Relaxed structures from a DFT study of the gas-phase insertion ZrCl4 + SiCl2 → Zr(SiCl3)Cl3

They can include metastable forms and fragments. Learned potentials proposed many of the starting structures.

A free molecule (6 Cl, 1 Si and 1 Zr atoms, singlet), relaxed in ωB97X-D3(BJ):
8
pbc="F F F"
Zr 0.679 -0.546 0.881
Cl 1.221 -2.723 0.294
Cl -0.201 -0.198 3
Cl 2.691 0.605 0.873
Cl -1.77 -0.794 -0.156
Si -0.548 0.784 -1.044
Cl -1.607 2.504 -0.816
Cl -0.463 0.368 -3.032

The reactants' complex (6 Cl, 1 Si and 1 Zr atoms, singlet), relaxed in ωB97X-D3(BJ):
8
pbc="F F F"
Zr 0.431 0.181 0.616
Cl -0.569 1.609 2.143
Cl -1.922 -0.998 0.142
Cl 1.087 -1.607 1.936
Cl 2.436 1.244 0.147
Cl -0.752 1.474 -1.406
Si -1.392 -0.587 -1.991
Cl 0.682 -1.317 -1.586
